Relaxed crystal structures

GdThSb2 (R-3m), relaxed in r2SCAN+rVV10:
{"group": "R-3m", "cell": {"a": 4.45, "c": 21.764}, "sites": [["Gd", "3a", 0, 0, 0], ["Th", "3b", 0, 0, 0.5], ["Sb", "6c", 0, 0, 0.2522]]}

Mn6AlGe (P4/mmm), relaxed in r2SCAN+rVV10:
{"group": "P4/mmm", "cell": {"a": 3.783, "c": 7.228}, "sites": [["Mn", "1a", 0, 0, 0], ["Mn", "1d", 0.5, 0.5, 0.5], ["Mn", "4i", 0, 0.5, 0.2486], ["Al", "1b", 0, 0, 0.5], ["Ge", "1c", 0.5, 0.5, 0]]}

Mn6AlGe (C2/m), relaxed in r2SCAN+rVV10:
{"group": "C2/m", "cell": {"a": 8.16, "b": 3.779, "c": 7.57, "beta": 117.69}, "sites": [["Mn", "4i", 0.25, 0, 0.3767], ["Mn", "4i", 0.2497, 0, 0.8731], ["Mn", "4i", 0.4972, 0, 0.247], ["Al", "2a", 0, 0, 0], ["Ge", "2c", 0, 0, 0.5]]}

Y6MnBi2 (P-62m), relaxed in r2SCAN+rVV10:
{"group": "P-62m", "cell": {"a": 8.248, "c": 4.405}, "sites": [["Y", "3f", 0.4025, 0, 0], ["Y", "3g", 0.7614, 0, 0.5], ["Mn", "1a", 0, 0, 0], ["Bi", "2d", "1/3", "2/3", 0.5]]}

MnPd5Si (P4/mmm), relaxed in r2SCAN+rVV10:
{"group": "P4/mmm", "cell": {"a": 3.915, "c": 6.778}, "sites": [["Mn", "1a", 0, 0, 0], ["Pd", "1c", 0.5, 0.5, 0], ["Pd", "4i", 0, 0.5, 0.2906], ["Si", "1d", 0.5, 0.5, 0.5]]}

LaNi4Pt (Cmmm), relaxed in r2SCAN+rVV10:
{"group": "Cmmm", "cell": {"a": 4.883, "b": 9.057, "c": 3.989}, "sites": [["La", "2a", 0, 0, 0], ["Ni", "4f", 0.25, 0.25, 0.5], ["Ni", "4i", 0, 0.3163, 0], ["Pt", "2c", 0.5, 0, 0.5]]}

LaNi5 (P6/mmm), relaxed in r2SCAN+rVV10:
{"group": "P6/mmm", "cell": {"a": 4.939, "c": 3.924}, "sites": [["La", "1a", 0, 0, 0], ["Ni", "2c", "1/3", "2/3", 0], ["Ni", "3g", 0.5, 0, 0.5]]}

Co2NbAl (Fm-3m), relaxed in r2SCAN+rVV10:
{"group": "Fm-3m", "cell": {"a": 5.921}, "sites": [["Co", "8c", 0.25, 0.25, 0.25], ["Nb", "4a", 0, 0, 0], ["Al", "4b", 0.5, 0.5, 0.5]]}
